Relaxed surfaces of CaGa2B2O7 (Cmcm)

Miller indices refer to the conventional cell with roughly a = 11.5 Å, b = 8.2 Å, c = 5.7 Å. A slab's termination, or an adsorbate's site, needn't be the most stable one. Unless it was free, the lattice is the bulk crystal's, which may come from another functional.

A (110) slab (16 B, 8 Ca, 16 Ga and 56 O atoms), relaxed in r2SCAN:
96
Lattice="5.6492 0 0 0 14.1869 0 0 0 26.6697" pbc="T T F"
O 2.616 4.001 7.479
O 5.39 6.251 7.515
O 0.208 11.094 7.479
O 3.083 13.344 7.515
O 5.639 3.518 7.855
Ga 1.134 5 7.894
O 2.834 10.611 7.855
Ga 1.69 12.093 7.894
Ca 1.493 1.874 8.093
Ca 1.331 8.967 8.093
Ga 4.08 4.136 8.55
Ga 4.393 11.23 8.55
B 4.821 6.65 8.685
O 1.973 6.812 8.673
B 3.652 13.743 8.685
O 0.851 13.905 8.673
O 3.631 0.939 8.965
O 4.842 8.032 8.965
O 4.325 5.743 9.585
O 4.148 12.836 9.585
O 1.506 4.915 9.897
B 1.892 6.245 9.883
O 1.318 12.008 9.897
B 0.932 13.338 9.883
O 3.808 3.036 10.039
O 4.665 10.129 10.039
B 3.865 1.685 10.113
B 4.608 8.779 10.113
O 1.156 2.06 10.411
O 1.667 9.154 10.411
O 1.964 6.855 11.131
O 0.86 13.949 11.131
Ga 1.366 3.705 11.304
Ga 1.458 10.798 11.304
B 1.102 1.107 11.4
O 4.047 1.186 11.371
B 1.721 8.2 11.4
O 4.426 8.279 11.371
Ca 4.12 6.033 12.195
Ca 4.353 13.126 12.195
O 5.532 4.078 12.327
O 2.941 11.171 12.327
Ga 4.153 2.825 12.38
Ga 4.319 9.919 12.38
O 2.739 4.031 12.491
O 0.084 11.125 12.491
O 1.312 1.503 12.66
O 1.512 8.596 12.66
O 4.336 1.886 13.955
O 4.137 8.98 13.955
O 5.564 6.451 14.124
O 2.909 13.544 14.124
Ga 1.495 0.564 14.235
Ga 1.329 7.657 14.235
O 2.707 6.405 14.288
O 0.117 13.498 14.288
Ca 1.296 4.45 14.42
Ca 1.528 11.543 14.42
O 1.602 2.203 15.244
B 4.546 2.282 15.215
O 1.222 9.297 15.244
B 3.927 9.376 15.215
Ga 4.19 6.778 15.311
Ga 4.283 13.871 15.311
O 4.788 3.627 15.484
O 3.685 10.721 15.484
O 4.492 1.329 16.204
O 3.981 8.422 16.204
B 1.783 1.704 16.501
B 1.041 8.797 16.501
O 1.841 0.353 16.576
O 0.983 7.446 16.576
B 4.716 4.238 16.732
O 4.331 5.568 16.718
B 3.757 11.331 16.732
O 4.142 12.661 16.718
O 1.501 4.739 17.029
O 1.323 11.833 17.029
O 2.017 2.45 17.65
O 0.806 9.544 17.65
O 4.797 3.671 17.942
B 1.996 3.832 17.93
O 3.676 10.764 17.942
B 0.828 10.926 17.93
Ga 1.255 6.346 18.065
Ga 1.568 13.44 18.065
Ca 4.156 1.515 18.522
Ca 4.317 8.608 18.522
Ga 3.959 5.483 18.721
Ga 4.514 12.576 18.721
O 2.814 6.964 18.76
O 0.01 14.058 18.76
O 2.565 4.232 19.1
O 5.44 6.482 19.136
O 0.258 11.325 19.1
O 3.032 13.575 19.136

A (011) slab (20 B, 10 Ca, 20 Ga and 70 O atoms), relaxed in r2SCAN with the first 52 atoms held:
120
Lattice="9.7614 0 0 0 11.7429 0 0 0 28.2322" pbc="T T F"
O 6.539 1.481 11.813
O 1.658 4.39 11.813
O 1.658 7.353 11.813
O 6.539 10.262 11.813
O 3.669 2.349 12.117
O 3.669 9.394 12.117
O 3.511 0 12.229
Ca 3.577 5.871 12.183
B 3.028 1.252 12.572
Ga 7.908 2.471 12.573
O 7.903 4.387 12.576
O 7.903 7.356 12.576
Ga 7.908 9.271 12.573
B 3.028 10.491 12.572
O 1.929 1.484 13.352
Ga 1.923 3.4 13.356
B 6.803 4.62 13.357
B 6.803 7.123 13.357
Ga 1.923 8.343 13.356
O 1.929 10.259 13.352
Ca 6.254 0 13.746
O 6.32 5.871 13.7
O 6.162 3.522 13.812
O 6.162 8.221 13.812
O 8.173 1.481 14.116
O 3.293 4.39 14.116
O 3.293 7.353 14.116
O 8.173 10.262 14.116
O 0.423 3.522 14.421
O 0.423 8.221 14.421
Ca 0.331 0 14.486
O 0.265 5.871 14.533
O 4.657 1.484 14.88
Ga 4.662 3.4 14.876
B 9.544 4.62 14.875
B 9.544 7.123 14.875
Ga 4.662 8.343 14.876
O 4.657 10.259 14.88
B 3.557 1.252 15.66
Ga 8.439 2.471 15.659
O 8.444 4.387 15.656
O 8.444 7.356 15.656
Ga 8.439 9.271 15.659
B 3.557 10.491 15.66
O 3.074 0 16.003
Ca 3.008 5.871 16.05
O 2.916 2.349 16.115
O 2.916 9.394 16.115
O 0.047 1.481 16.42
O 4.927 4.39 16.42
O 4.927 7.353 16.42
O 0.047 10.262 16.42
O 8.826 0 7.085
O 8.699 2.43 7.077
O 8.699 9.313 7.077
B 8.679 1.216 7.71
B 8.679 10.527 7.71
Ga 8.389 3.225 8.716
Ga 8.389 8.517 8.716
O 8.45 1.338 9.09
O 8.45 10.405 9.09
Ca 3.196 0 9.455
O 4.789 1.426 9.543
O 6.813 3.603 9.529
O 9.685 4.296 9.468
O 9.685 7.447 9.468
O 6.813 8.14 9.529
O 4.789 10.317 9.543
Ca 6.621 0 9.892
O 6.874 5.871 10.126
O 1.381 1.518 10.204
B 6.263 4.626 10.208
B 6.263 7.117 10.208
O 1.381 10.225 10.204
Ga 1.045 3.344 10.483
Ga 1.045 8.399 10.483
B 0.266 1.217 10.962
Ga 5.134 2.437 10.953
O 5.168 4.364 10.985
O 5.168 7.379 10.985
Ga 5.134 9.306 10.953
B 0.266 10.526 10.962
Ca 9.196 5.871 11.199
O 9.625 0 11.411
O 9.45 2.332 11.529
O 9.45 9.411 11.529
O 6.897 2.332 16.703
O 6.897 9.411 16.703
O 6.721 0 16.821
Ca 7.151 5.871 17.034
O 1.417 4.364 17.247
O 1.417 7.379 17.247
B 6.319 1.217 17.27
Ga 1.452 2.437 17.279
Ga 1.452 9.306 17.279
B 6.319 10.526 17.27
Ga 5.541 3.344 17.749
Ga 5.541 8.399 17.749
O 5.204 1.518 18.028
B 0.322 4.626 18.024
B 0.322 7.117 18.024
O 5.204 10.225 18.028
O 9.473 5.871 18.106
Ca 9.725 0 18.34
O 1.796 1.426 18.689
O 9.534 3.603 18.703
O 9.534 8.14 18.703
O 1.796 10.317 18.689
Ca 3.389 0 18.777
O 6.662 4.296 18.764
O 6.662 7.447 18.764
O 7.897 1.338 19.142
O 7.897 10.405 19.142
Ga 7.958 3.225 19.516
Ga 7.958 8.517 19.516
B 7.667 1.216 20.522
B 7.667 10.527 20.522
O 7.52 0 21.147
O 7.648 2.43 21.155
O 7.648 9.313 21.155
